Relaxed point defects in PbAsO2Cl (P212121)

Each is one defect in a periodic cell, named by the atoms that it adds and removes. Nearby atoms may have rearranged, and its site needn't be the most stable one. Unless it was free, the lattice is the bulk crystal's, which may come from another functional.

Cl in place of one As atom (As15Cl17O32Pb16, charge -3, atomic moments summing to 0.8 μB), loosely relaxed in r2SCAN:
80
Lattice="7.0074 9.985 0 7.0074 -9.985 0 7.0074 0 -11.4489" pbc="T T T"
Pb 13.505 4.953 -11.431
As 13.562 1.213 -11.197
As 16.581 -6.02 -11.106
Pb 13.408 -5.336 -11.091
Cl 14.39 7.638 -11.069
As 13.434 -8.756 -11.002
Cl 14.403 -2.224 -10.975
O 16.499 2.614 -10.62
O 12.066 0.691 -10.497
O 18.929 0.528 -10.388
O 9.941 2.472 -10.386
O 15.668 -5.016 -10.014
O 13.844 2.603 -9.988
O 13.482 -7.442 -9.838
O 15.207 4.808 -9.731
Pb 16.53 -3.039 -9.159
As 15.419 3.144 -9.225
Pb 9.347 -3.232 -9.042
Cl 11.869 5.067 -8.846
Cl 11.604 -5.117 -8.588
Cl 9.456 -0.2 -8.525
Cl 16.298 0.017 -8.52
Pb 11.422 1.846 -8.467
Pb 11.78 -8.247 -8.305
As 12.497 -1.823 -8.057
As 12.677 8.113 -8.058
O 12.702 -0.171 -7.557
O 5.932 -0.219 -7.533
O 7.287 -2.527 -7.447
O 14.144 -2.338 -7.418
Cl 9.085 3.252 -7.421
O 9.203 6.239 -6.913
O 9.07 -4.299 -6.824
O 11.561 -2.426 -6.576
O 11.753 7.521 -6.605
As 14.598 -3.685 -6.272
As 7.534 -3.84 -6.158
Cl 13.441 2.703 -6.116
Pb 14.398 0.102 -5.966
Pb 10.769 4.713 -5.946
Pb 7.503 0.02 -5.755
Cl 6.32 2.529 -5.757
Pb 11.001 -5.008 -5.618
Cl 9.922 -7.604 -5.522
As 10.974 -1.179 -5.367
As 11.079 8.703 -5.377
O 8.127 -2.626 -4.91
O 15.002 -2.554 -4.872
O 12.516 -0.724 -4.693
Cl 10.193 1.956 -4.726
O 5.582 -0.857 -4.622
O 10.691 -2.454 -4.054
O 9.23 5.141 -4.148
O 10.684 7.403 -4.146
O 9.423 -4.771 -3.836
As 9.06 6.782 -3.537
As 9.08 -3.109 -3.42
Pb 8.111 3.225 -3.256
Pb 8.43 -6.838 -3.067
Cl 5.93 5.207 -3.05
Cl 15.088 0.107 -2.833
Cl 5.987 -4.911 -2.735
Cl 8.061 0.041 -2.727
Pb 12.847 -1.664 -2.566
As 4.92 1.829 -2.471
Pb 5.808 -1.808 -2.377
As 11.895 1.891 -2.366
O 4.707 0.161 -1.89
O 11.59 0.217 -1.912
O 3.371 2.386 -1.888
O 10.262 2.492 -1.687
O 8.5 4.291 -1.122
O 5.961 2.397 -1.004
O 8.273 -6.262 -0.781
O 12.748 2.381 -0.826
Cl 10.884 -2.725 -0.508
As 10.032 3.822 -0.451
Cl 3.864 -2.621 -0.342
Pb 10 0.021 -0.156
Pb 3.026 0.325 -0.24

Pb in place of one O atom (As16Cl16O31Pb17, charge +2), loosely relaxed in r2SCAN:
80
Lattice="7.0074 9.985 0 7.0074 -9.985 0 7.0074 0 -11.4489" pbc="T T T"
As 20.128 1.137 -11.328
Pb 13.407 5.044 -11.345
As 13.431 1.153 -11.052
Cl 14.534 7.62 -11.067
Cl 14.515 -2.481 -10.877
O 9.365 2.081 -10.919
O 16.189 2.552 -10.707
O 18.627 0.867 -10.495
O 11.936 0.619 -10.365
O 13.731 -7.595 -10.104
O 13.7 2.41 -9.721
O 15.018 4.719 -9.597
As 8.316 1.586 -9.491
As 15.324 3.056 -9.159
Pb 9.455 -3.446 -9.068
Pb 16.447 -2.777 -8.927
Cl 11.702 -5.206 -8.72
Cl 11.107 4.674 -8.702
Cl 16.258 -0.046 -8.509
Pb 8.105 4.136 -8.398
Pb 11.558 -8.299 -8.276
Cl 9.874 -0.63 -8.193
Pb 11.728 1.633 -8.156
As 12.675 8.119 -8.049
As 12.679 -1.854 -7.908
O 5.912 -0.174 -7.671
O 12.999 -0.2 -7.432
O 14.346 -2.471 -7.312
O 7.252 -2.38 -7.274
O 9.162 -4.147 -6.816
O 8.986 5.599 -6.677
O 11.538 7.662 -6.671
O 11.833 -2.404 -6.375
Cl 6.654 2.899 -6.396
As 7.647 -3.73 -6.074
Cl 13.571 2.748 -6.071
As 14.554 -3.663 -5.941
Pb 7.639 -0.091 -5.906
Pb 14.589 0.134 -5.702
Pb 11.092 -4.905 -5.607
Pb 11.063 5.003 -5.613
Cl 9.978 2.445 -5.508
Cl 10.189 -7.607 -5.401
As 4.087 -1.12 -5.345
As 11.172 -1.132 -5.228
O 8.248 -2.466 -4.866
O 8.341 7.536 -4.864
O 5.682 -0.734 -4.755
O 12.694 -0.666 -4.511
O 10.875 7.574 -4.044
O 9.439 -4.672 -3.904
O 10.813 -2.395 -3.934
O 9.49 5.314 -3.818
As 9.187 -3.023 -3.374
As 9.266 6.986 -3.357
Pb 8.297 -6.66 -3.293
Pb 8.092 3.487 -3.276
Cl 6.019 -4.782 -2.942
Cl 8.095 0.3 -2.909
Cl 5.902 5.325 -2.916
Cl 15.169 0.227 -2.664
Pb 5.967 -1.614 -2.571
As 11.674 1.984 -2.469
Pb 12.889 -1.555 -2.336
As 4.972 1.918 -2.33
O 4.658 0.241 -1.887
O 11.477 0.333 -1.898
O 3.355 2.636 -1.854
O 10.078 2.598 -1.774
O 8.32 4.362 -1.095
O 8.433 -5.84 -0.995
O 12.656 2.53 -1.018
O 5.818 2.425 -0.791
Cl 4.135 -2.918 -0.497
As 9.824 3.819 -0.411
Pb 9.75 0.068 -0.259
As 2.943 3.599 -0.347
Pb 6.312 -5.111 -0.162
Pb 3.085 -0.258 -0.191
Cl 10.946 -2.524 -0.094

Pb in place of one O atom (As16Cl16O31Pb17, charge +4), loosely relaxed in r2SCAN:
80
Lattice="7.0074 9.985 0 7.0074 -9.985 0 7.0074 0 -11.4489" pbc="T T T"
Pb 13.465 4.97 -11.377
As 13.259 -9.024 -11.215
As 13.43 1.124 -11.068
Cl 14.534 7.57 -11.121
O 9.346 2.189 -10.911
O 16.272 2.513 -10.714
Cl 14.603 -2.868 -10.537
O 11.92 0.638 -10.379
O 18.758 0.726 -10.4
O 13.885 -7.87 -9.852
O 13.763 2.371 -9.716
O 15.128 4.697 -9.633
As 8.566 2.243 -9.337
As 15.406 3.029 -9.17
Pb 9.3 -3.392 -8.999
Pb 16.953 -2.811 -8.992
Cl 11.547 -5.238 -8.797
Cl 11.26 4.622 -8.77
Cl 9.051 0.067 -8.741
Pb 14.342 -5.034 -8.446
Cl 16.289 -0.131 -8.447
Pb 11.576 -8.359 -8.188
Pb 11.9 1.678 -8.149
As 12.762 8.164 -7.995
As 12.468 -1.926 -7.889
O 5.936 -0.155 -7.533
O 12.964 -0.322 -7.425
O 13.908 -2.918 -7.272
O 7.348 -2.401 -7.332
O 9.075 -4.283 -6.789
O 8.933 5.713 -6.775
O 11.698 7.625 -6.593
O 11.397 -2.303 -6.464
Cl 6.688 3.002 -6.483
Cl 13.632 2.793 -6.191
As 7.605 -3.732 -6.051
Pb 7.649 0.03 -5.756
As 14.631 -3.733 -5.708
Pb 14.565 0.088 -5.698
Pb 11.02 4.961 -5.726
Pb 11.043 -4.893 -5.573
Cl 10.059 2.404 -5.484
Cl 10.222 -7.618 -5.356
As 4.164 -1.097 -5.346
As 11.044 -1.075 -5.156
O 8.249 -2.469 -4.867
O 15.396 -2.306 -4.912
O 5.725 -0.681 -4.687
O 12.655 -0.765 -4.57
O 10.915 7.64 -4.015
O 9.422 -4.685 -3.89
O 10.758 -2.37 -3.878
O 9.399 5.424 -3.948
Pb 8.301 -6.731 -3.395
As 9.14 -3.044 -3.354
As 9.305 7.081 -3.374
Pb 8.129 3.491 -3.311
Cl 5.924 -4.873 -3.037
Cl 8.128 0.313 -2.835
Cl 5.825 5.213 -2.848
Cl 15.095 0.251 -2.707
Pb 5.996 -1.608 -2.557
Pb 12.886 -1.659 -2.39
As 5.021 1.936 -2.355
As 11.821 1.886 -2.369
O 4.716 0.252 -1.927
O 3.353 2.578 -1.875
O 11.555 0.24 -1.822
O 10.215 2.538 -1.748
O 8.425 -5.847 -1.121
O 8.403 4.302 -1.131
O 12.785 2.385 -0.861
O 5.841 2.42 -0.789
As 2.955 3.678 -0.481
Pb 6.249 -5.187 -0.409
Cl 4.216 -2.823 -0.43
As 9.903 3.784 -0.424
Pb 3.109 -0.224 -0.309
Cl 10.968 -2.631 -0.182
Pb 9.83 0.083 -0.196

Pb in place of one O atom (As16Cl16O31Pb17, charge -2), loosely relaxed in r2SCAN:
80
Lattice="7.0074 9.985 0 7.0074 -9.985 0 7.0074 0 -11.4489" pbc="T T T"
Pb 13.548 4.984 -11.408
Pb 13.424 -4.981 -11.342
Cl 14.588 -2.458 -11.202
Cl 14.489 7.702 -11.191
As 13.423 -8.926 -11.078
As 13.487 1.267 -11.072
O 16.489 2.631 -10.706
O 9.313 2.582 -10.536
O 18.877 0.64 -10.422
O 11.97 0.84 -10.325
O 13.869 2.63 -9.916
O 15.305 4.856 -9.843
O 13.696 -7.717 -9.725
O 14.795 -5.39 -9.442
As 15.506 3.213 -9.272
Pb 16.54 -3.838 -9.243
As 8.234 2.958 -9.053
Pb 9.406 -3.142 -9.039
Cl 11.518 -5.049 -8.753
Cl 16.209 0.143 -8.752
Cl 9.137 0.004 -8.513
Cl 12.243 5.072 -8.535
Pb 11.541 -8.281 -8.29
Pb 11.493 1.855 -8.197
As 12.189 -1.66 -8.097
As 12.483 8.112 -7.939
Pb 14.801 -2.177 -7.469
O 5.657 -0.188 -7.477
O 12.45 -0.012 -7.396
O 7.142 -2.334 -7.277
O 9.068 -4.088 -6.842
O 9.428 5.246 -6.763
O 11.619 -2.398 -6.455
Cl 13.582 2.877 -6.389
O 11.576 7.566 -6.448
Cl 6.457 2.637 -6.248
As 7.529 -3.724 -6.123
Pb 7.45 -0.001 -5.865
As 7.927 5.538 -5.819
Pb 11.028 -4.87 -5.684
Pb 14.315 0.229 -5.628
Pb 11.327 4.898 -5.557
Cl 10.036 -7.568 -5.42
Cl 10.177 2.244 -5.354
As 10.958 -1.171 -5.291
As 11.01 8.791 -5.201
O 8.089 -2.54 -4.828
O 8.418 6.978 -4.688
O 5.555 -0.651 -4.607
O 12.453 -0.674 -4.54
O 10.682 -2.492 -4.024
O 9.362 -4.759 -3.937
O 10.914 7.53 -3.877
Pb 8.125 3.464 -3.635
O 9.916 5.066 -3.557
As 9.079 -3.111 -3.39
Pb 8.27 -6.675 -3.156
As 9.393 6.7 -3.2
Cl 5.746 5.101 -3.009
Cl 6.138 -4.784 -2.887
Cl 8.134 0.199 -2.837
Cl 15.267 0.015 -2.643
Pb 12.917 -1.758 -2.482
Pb 5.943 -1.619 -2.464
As 4.876 1.924 -2.287
As 11.989 1.878 -2.303
O 11.771 0.211 -1.811
O 4.678 0.253 -1.768
O 10.353 2.4 -1.688
O 3.264 2.498 -1.606
O 8.375 4.15 -1.229
O 8.503 -5.653 -0.99
O 5.854 2.474 -0.852
O 5.938 -7.593 -0.818
As 9.948 3.823 -0.582
Cl 11.014 -2.615 -0.502
Cl 4.062 -2.609 -0.249
Pb 9.95 0.04 -0.228
As 2.977 3.827 -0.241
Pb 3.013 0.032 -0.087

Pb in place of one O atom (As16Cl16O31Pb17, charge +3, atomic moments summing to 0.6 μB), loosely relaxed in r2SCAN:
80
Lattice="7.0074 9.985 0 7.0074 -9.985 0 7.0074 0 -11.4489" pbc="T T T"
As 20.113 1.017 -11.354
Pb 13.457 5.059 -11.34
As 13.458 1.191 -11.094
Cl 14.617 7.622 -11.043
O 9.385 2.155 -10.835
O 16.223 2.563 -10.675
Cl 14.631 -2.912 -10.563
O 18.6 0.857 -10.524
O 11.971 0.635 -10.41
O 13.743 -7.72 -10.118
O 13.699 2.464 -9.769
O 15.055 4.744 -9.585
As 8.366 1.861 -9.413
As 15.323 3.075 -9.144
Pb 9.49 -3.429 -9.027
Pb 16.705 -2.705 -8.805
Cl 10.865 4.671 -8.765
Cl 11.815 -5.237 -8.703
Cl 16.186 0.036 -8.532
Cl 9.764 -0.545 -8.407
Pb 11.538 -8.36 -8.279
Pb 14.79 -5.566 -8.226
Pb 11.711 1.687 -8.222
As 12.758 8.102 -8.062
As 12.669 -1.796 -7.904
O 5.977 -0.183 -7.741
O 12.897 -0.128 -7.423
O 7.307 -2.381 -7.254
O 14.303 -2.295 -7.152
O 9.167 -4.183 -6.781
O 11.584 7.668 -6.693
O 8.882 5.71 -6.647
O 11.692 -2.368 -6.468
Cl 6.641 2.852 -6.329
As 7.648 -3.76 -6.058
Cl 13.537 2.805 -6.148
Pb 7.682 -0.095 -5.919
As 14.501 -3.518 -5.826
Pb 14.555 0.166 -5.738
Pb 11.077 -4.921 -5.557
Pb 11.015 4.973 -5.642
Cl 9.969 2.441 -5.529
Cl 10.173 -7.611 -5.426
As 4.108 -1.123 -5.365
As 11.114 -1.139 -5.243
O 8.214 -2.507 -4.822
O 5.7 -0.711 -4.788
O 8.354 7.602 -4.741
O 12.667 -0.72 -4.562
O 10.928 7.572 -4.058
O 10.804 -2.445 -3.979
O 9.428 -4.713 -3.873
O 9.508 5.323 -3.82
As 9.191 -3.056 -3.361
Pb 8.267 -6.722 -3.341
Pb 8.113 3.479 -3.265
As 9.347 6.985 -3.303
Cl 5.952 -4.846 -3.009
Cl 8.124 0.299 -2.948
Cl 5.89 5.275 -2.887
Cl 15.122 0.228 -2.675
Pb 6.007 -1.602 -2.63
As 11.67 1.899 -2.486
Pb 12.915 -1.6 -2.398
As 4.969 1.916 -2.373
O 4.696 0.231 -1.939
O 11.469 0.25 -1.908
O 3.325 2.567 -1.852
O 10.105 2.539 -1.74
O 8.388 -5.893 -1.05
O 12.719 2.399 -1.064
O 8.368 4.357 -1.086
O 5.836 2.436 -0.848
Cl 4.25 -2.86 -0.417
As 2.925 3.635 -0.424
As 9.864 3.791 -0.402
Pb 6.232 -5.191 -0.268
Pb 9.733 0.055 -0.274
Pb 3.147 -0.262 -0.222
Cl 10.989 -2.492 -0.004

Pb in place of one O atom (As16Cl16O31Pb17, charge +1, atomic moments summing to 0.5 μB), loosely relaxed in r2SCAN:
80
Lattice="7.0074 9.985 0 7.0074 -9.985 0 7.0074 0 -11.4489" pbc="T T T"
As 13.152 -8.817 -11.312
Pb 13.425 5.05 -11.327
Cl 14.487 -2.343 -11.135
As 13.417 1.158 -11.061
O 9.388 2.187 -10.98
Cl 14.504 7.648 -11.02
O 16.182 2.516 -10.725
O 18.66 0.869 -10.482
O 11.926 0.625 -10.361
O 13.747 -7.549 -10.108
O 13.712 2.373 -9.704
O 15.044 4.684 -9.606
As 8.381 1.768 -9.501
As 15.343 3.022 -9.167
Pb 16.473 -3.174 -9.128
Pb 9.423 -3.443 -9.039
Cl 11.607 -5.333 -8.687
Cl 11.553 4.813 -8.635
Cl 16.303 -0.185 -8.545
Pb 11.492 -8.449 -8.216
Pb 14.757 -5.802 -8.236
Cl 9.868 -0.638 -8.22
Pb 11.719 1.64 -8.15
As 12.661 8.009 -8.038
As 12.676 -1.88 -7.916
O 5.895 -0.281 -7.645
O 12.972 -0.214 -7.45
O 7.282 -2.516 -7.377
O 14.34 -2.459 -7.333
O 9.178 -4.216 -6.805
O 9.137 5.759 -6.777
O 11.689 7.55 -6.544
O 11.832 -2.431 -6.383
As 7.655 -3.778 -6.087
Cl 13.511 2.702 -6.054
As 14.653 -3.656 -6.001
Cl 6.405 2.571 -6.011
Pb 7.602 -0.049 -5.885
Pb 14.604 0.102 -5.75
Pb 11.093 -4.961 -5.593
Cl 9.867 2.498 -5.634
Pb 11.11 5.039 -5.646
Cl 10.024 -7.604 -5.403
As 4.133 -1.153 -5.353
As 11.173 -1.143 -5.251
O 8.25 -2.488 -4.906
O 8.332 7.58 -4.877
O 5.681 -0.704 -4.696
O 12.694 -0.671 -4.535
O 10.856 7.609 -4.005
O 9.441 -4.673 -3.901
O 10.805 -2.385 -3.943
O 9.453 5.344 -3.881
As 9.169 -3.015 -3.399
As 9.238 7.003 -3.373
Pb 8.259 -6.624 -3.262
Pb 8.102 3.495 -3.288
Cl 6.01 -4.71 -2.89
Cl 8.11 0.302 -2.89
Cl 5.935 5.337 -2.942
Cl 15.182 0.258 -2.689
Pb 5.93 -1.566 -2.503
As 11.698 1.985 -2.451
Pb 12.905 -1.55 -2.366
As 4.955 1.981 -2.312
O 4.603 0.317 -1.853
O 11.513 0.332 -1.879
O 3.373 2.789 -1.867
O 10.105 2.6 -1.769
O 8.351 4.372 -1.089
O 8.449 -5.713 -1.02
O 12.686 2.541 -1.016
O 5.799 2.468 -0.76
Cl 4.07 -2.88 -0.458
As 9.842 3.809 -0.397
Cl 10.961 -2.602 -0.255
As 2.947 3.731 -0.342
Pb 9.776 0.031 -0.224
Pb 6.396 -4.991 -0.098
Pb 3.039 -0.205 -0.14

Pb in place of one O atom (As16Cl16O31Pb17, charge -1, atomic moments summing to 0.5 μB), loosely relaxed in r2SCAN:
80
Lattice="7.0074 9.985 0 7.0074 -9.985 0 7.0074 0 -11.4489" pbc="T T T"
Pb 13.515 -4.963 -11.354
Pb 13.538 4.966 -11.423
Cl 14.611 -2.41 -11.206
Cl 14.492 7.671 -11.181
As 13.443 -8.843 -11.09
As 13.446 1.203 -11.028
O 16.421 2.555 -10.69
O 9.33 2.473 -10.65
O 18.918 0.7 -10.402
O 11.925 0.774 -10.293
O 13.746 -7.567 -9.789
O 13.831 2.517 -9.815
O 15.278 4.771 -9.816
O 15.161 -5.334 -9.616
As 8.353 2.972 -9.151
As 15.475 3.128 -9.234
Pb 16.817 -3.746 -9.084
Pb 9.311 -3.246 -9.018
Cl 11.56 -5.019 -8.726
Cl 16.367 -0.029 -8.597
Cl 9.131 0.029 -8.519
Cl 12.328 4.944 -8.419
Pb 11.578 -8.273 -8.261
Pb 11.488 1.875 -8.192
As 11.938 -1.602 -8.085
As 12.552 8.129 -7.942
Pb 14.447 -2.499 -7.795
O 5.741 -0.176 -7.489
O 12.414 -0.01 -7.394
O 7.193 -2.368 -7.283
O 9.013 -4.217 -6.833
O 9.467 5.363 -6.784
O 11.345 -2.31 -6.467
O 11.619 7.587 -6.466
Cl 6.512 2.669 -6.265
As 7.523 -3.732 -6.081
Cl 13.572 2.715 -6.115
Pb 7.487 0.041 -5.84
Pb 14.333 0.02 -5.803
As 7.95 5.579 -5.835
Pb 11.006 -4.876 -5.675
Pb 11.329 4.924 -5.48
Cl 10.088 -7.557 -5.4
Cl 10.137 2.312 -5.374
As 4.031 -1.151 -5.24
As 10.909 -1.098 -5.181
O 8.15 -2.528 -4.84
O 8.407 7.087 -4.808
O 12.51 -0.725 -4.581
O 5.574 -0.628 -4.614
O 9.388 -4.737 -3.922
O 10.688 -2.433 -3.936
O 10.889 7.586 -3.904
Pb 8.137 3.496 -3.568
O 9.838 5.169 -3.57
As 9.079 -3.102 -3.361
Pb 8.226 -6.679 -3.263
As 9.331 6.818 -3.268
Cl 5.797 5.154 -2.979
Cl 6.108 -4.757 -2.861
Cl 15.195 0.13 -2.761
Cl 8.107 0.245 -2.779
Pb 12.922 -1.713 -2.453
Pb 5.937 -1.608 -2.459
As 4.929 1.92 -2.275
As 11.94 1.898 -2.309
O 11.712 0.229 -1.821
O 4.66 0.263 -1.766
O 10.311 2.447 -1.697
O 3.291 2.545 -1.684
O 8.366 4.163 -1.192
O 8.47 -5.721 -1.072
O 5.892 -7.558 -0.838
O 5.825 2.456 -0.781
Cl 11.026 -2.636 -0.483
As 9.924 3.802 -0.515
Cl 4.057 -2.643 -0.261
As 2.952 3.764 -0.347
Pb 9.968 0.019 -0.169
Pb 2.993 -0.029 -0.082

Pb in place of one Cl atom (As16Cl15O32Pb17, charge +1), loosely relaxed in r2SCAN:
80
Lattice="7.0074 9.985 0 7.0074 -9.985 0 7.0074 0 -11.4489" pbc="T T T"
Pb 13.479 5.028 -11.296
Pb 14.621 -2.094 -11.238
As 13.504 1.309 -11.152
As 13.405 -8.921 -11.127
Cl 14.615 7.619 -11.141
Pb 13.514 -5.112 -11.047
O 9.336 2.379 -10.625
O 16.455 2.66 -10.619
O 18.838 0.696 -10.488
O 12.027 0.759 -10.409
O 13.808 2.567 -9.844
O 13.761 -7.743 -9.736
O 15.164 4.784 -9.605
O 15.169 -5.535 -9.389
As 15.424 3.114 -9.163
Cl 15.744 -0.459 -9.113
As 8.415 2.752 -9.074
Pb 9.445 -3.358 -8.928
Pb 16.373 -3.595 -8.801
Cl 11.606 -5.314 -8.604
Cl 9.523 -0.297 -8.563
Cl 11.655 4.688 -8.562
Pb 11.661 -8.374 -8.278
Pb 11.702 1.605 -8.174
As 12.677 7.976 -8.16
As 12.667 -1.996 -7.917
O 5.909 -0.322 -7.754
O 7.285 -2.578 -7.469
O 12.836 -0.321 -7.438
O 14.243 -2.571 -7.167
O 9.094 -4.314 -6.785
O 11.691 7.509 -6.678
O 9.102 5.692 -6.588
O 11.581 -2.505 -6.54
Cl 6.507 2.612 -6.32
As 7.553 -3.83 -6.142
Pb 7.565 0.019 -6.021
Cl 13.537 2.587 -6.031
As 14.579 -3.842 -5.89
Pb 14.54 -0.023 -5.766
Pb 10.999 -5.061 -5.557
Pb 11.118 4.949 -5.506
As 11.065 8.79 -5.533
Cl 10.016 2.384 -5.399
Cl 10.021 -7.669 -5.321
As 11.063 -1.199 -5.342
O 8.113 -2.542 -4.949
O 5.56 -0.616 -4.871
O 8.139 7.418 -4.692
O 12.625 -0.841 -4.643
O 10.814 7.579 -4.171
O 10.679 -2.427 -4.032
O 9.338 -4.71 -3.87
O 9.51 5.291 -3.751
As 9.048 -3.036 -3.452
Pb 8.121 3.456 -3.262
As 9.276 6.977 -3.338
Pb 8.102 -6.588 -3.15
Cl 8.087 0.372 -3.058
Cl 5.87 5.265 -2.878
Cl 5.97 -4.716 -2.83
Cl 15.05 0.171 -2.774
Pb 5.931 -1.475 -2.714
Pb 12.831 -1.594 -2.46
As 11.951 2.045 -2.353
As 4.858 2.025 -2.348
O 11.606 0.366 -2.003
O 4.675 0.337 -1.911
O 3.234 2.554 -1.663
O 10.319 2.657 -1.68
O 8.377 4.274 -1.062
O 5.925 -7.581 -0.851
O 8.423 -5.723 -0.948
O 5.819 2.55 -0.873
Pb 9.873 0.314 -0.359
As 9.951 3.935 -0.4
Cl 10.481 -2.578 -0.317
As 2.928 3.737 -0.283
Cl 4.531 -2.5 -0.1
Pb 3.1 -0.019 -0.114

Pb in place of one Cl atom (As16Cl15O32Pb17, charge +3), loosely relaxed in r2SCAN:
80
Lattice="7.0074 9.985 0 7.0074 -9.985 0 7.0074 0 -11.4489" pbc="T T T"
Pb 13.49 5.017 -11.376
Cl 14.493 7.67 -11.15
As 13.483 -8.78 -11.005
Pb 13.053 -5.319 -11.012
As 13.415 1.234 -11.037
O 9.309 2.668 -10.695
O 16.375 2.598 -10.6
O 11.868 0.844 -10.346
O 18.923 0.847 -10.349
O 13.776 -7.401 -9.799
O 13.758 2.549 -9.802
O 15.148 4.792 -9.682
O 15.072 -5.128 -9.589
As 8.419 3.188 -9.17
As 15.368 3.143 -9.143
Pb 9.32 -3.245 -9.013
Cl 11.525 -5.258 -8.709
Pb 16.443 -3.357 -8.691
Cl 16.321 -0.146 -8.566
Cl 11.523 4.801 -8.609
Cl 9.358 -0.095 -8.478
Pb 11.561 -8.393 -8.11
Pb 11.621 1.665 -8.123
As 12.62 8.054 -8.125
As 12.69 -1.909 -7.997
O 5.885 -0.272 -7.629
O 7.215 -2.566 -7.479
O 12.882 -0.236 -7.523
O 14.282 -2.497 -7.254
O 9.071 -4.297 -6.876
O 11.585 7.526 -6.692
O 11.637 -2.439 -6.609
O 9.091 5.732 -6.643
As 7.528 -3.874 -6.221
Cl 6.546 2.674 -6.152
As 14.53 -3.806 -5.987
Pb 7.507 0.046 -5.921
Cl 13.571 2.669 -5.915
Pb 14.562 0.05 -5.824
Pb 11.065 -5.083 -5.69
Pb 11.058 4.907 -5.508
As 10.973 8.746 -5.465
As 11.071 -1.156 -5.412
Cl 10.067 -7.695 -5.282
Cl 10.031 2.317 -5.312
O 8.101 -2.579 -4.982
O 5.48 -0.698 -4.788
O 15.075 -2.6 -4.722
O 12.586 -0.737 -4.673
O 10.718 -2.458 -4.125
O 10.733 7.466 -4.145
O 9.383 -4.79 -4.048
O 9.389 5.187 -3.829
As 9.138 -3.127 -3.653
As 9.161 6.861 -3.358
Pb 8.066 3.319 -3.285
Pb 8.22 -6.7 -3.239
Cl 5.871 5.149 -2.996
Cl 15.1 0.2 -2.759
Cl 6.1 -4.687 -2.74
Pb 5.698 -1.548 -2.657
Cl 8.128 0.002 -2.73
Pb 12.95 -1.602 -2.533
As 4.893 1.951 -2.328
As 11.949 1.956 -2.279
O 4.559 0.3 -1.854
O 11.737 0.3 -1.785
O 3.283 2.62 -1.689
O 10.315 2.474 -1.569
O 8.689 -5.404 -1.063
O 8.398 4.236 -1.107
Pb 8.261 -3.202 -0.907
O 5.873 2.444 -0.858
O 5.949 -7.506 -0.801
Cl 10.816 -2.684 -0.361
As 9.914 3.831 -0.391
As 3.132 3.847 -0.349
Cl 4.309 -2.548 -0.083
Pb 2.991 -0.014 -0.06
Pb 10.001 0.28 -0.104

Pb in place of one Cl atom (As16Cl15O32Pb17, charge -1), loosely relaxed in r2SCAN:
80
Lattice="7.0074 9.985 0 7.0074 -9.985 0 7.0074 0 -11.4489" pbc="T T T"
Pb 13.513 -4.974 -11.323
Pb 13.488 5.001 -11.296
Cl 14.534 7.606 -11.203
As 13.499 -8.911 -11.089
Pb 14.374 -2.072 -11.119
As 13.554 1.278 -11.128
O 9.415 2.481 -10.655
O 16.494 2.667 -10.52
O 18.938 0.691 -10.429
O 12.031 0.79 -10.425
O 13.844 -7.672 -9.771
O 13.842 2.534 -9.778
O 15.186 -5.367 -9.591
O 15.151 4.817 -9.607
As 8.45 2.96 -9.152
As 15.432 3.165 -9.099
Pb 9.421 -3.286 -8.936
Pb 16.235 -3.321 -8.904
Cl 11.643 4.74 -8.66
Cl 11.607 -5.147 -8.62
Cl 9.474 -0.192 -8.563
Cl 16.469 -0.109 -8.448
Pb 11.689 -8.311 -8.265
Pb 11.714 1.682 -8.224
As 12.723 -1.907 -8.082
As 12.626 8.066 -8.125
O 5.924 -0.25 -7.688
O 12.917 -0.246 -7.562
O 7.238 -2.546 -7.464
O 14.252 -2.487 -7.236
O 9.064 -4.272 -6.805
O 9.011 5.687 -6.675
O 11.656 7.573 -6.659
O 11.593 -2.439 -6.641
As 7.51 -3.817 -6.163
Cl 13.553 2.604 -6.079
Cl 6.555 2.672 -6.098
As 14.505 -3.822 -5.977
Pb 7.499 0.031 -5.904
Pb 14.561 -0.023 -5.832
Pb 11.009 -4.998 -5.631
Pb 11.019 4.992 -5.61
Cl 10.047 -7.639 -5.377
As 11.044 -1.21 -5.425
Cl 10.041 2.355 -5.357
As 11.046 8.804 -5.435
O 8.068 -2.563 -4.94
O 5.548 -0.635 -4.801
O 15.083 -2.594 -4.733
O 12.586 -0.809 -4.699
O 10.758 7.446 -4.209
O 10.684 -2.494 -4.131
O 9.314 -4.75 -3.928
O 9.416 5.229 -3.815
As 9.057 -3.077 -3.483
As 9.214 6.916 -3.38
Pb 8.097 -6.665 -3.244
Pb 8.129 3.359 -3.227
Cl 5.885 -4.857 -2.981
Cl 8.109 0.237 -2.916
Cl 5.869 5.19 -2.918
Cl 15.03 0.116 -2.774
Pb 5.985 -1.659 -2.503
Pb 12.785 -1.648 -2.529
As 4.912 1.936 -2.347
As 11.898 1.89 -2.326
O 11.515 0.227 -1.913
O 4.701 0.271 -1.846
O 3.279 2.498 -1.7
O 10.313 2.556 -1.602
O 8.445 -5.776 -1.095
O 8.402 4.223 -1.028
O 12.978 2.276 -0.921
O 5.872 2.516 -0.895
As 2.962 3.773 -0.4
As 9.981 3.882 -0.366
Cl 10.525 -2.6 -0.3
Cl 4.305 -2.519 -0.055
Pb 3.068 0.056 -0.119
Pb 9.908 0.177 -0.114
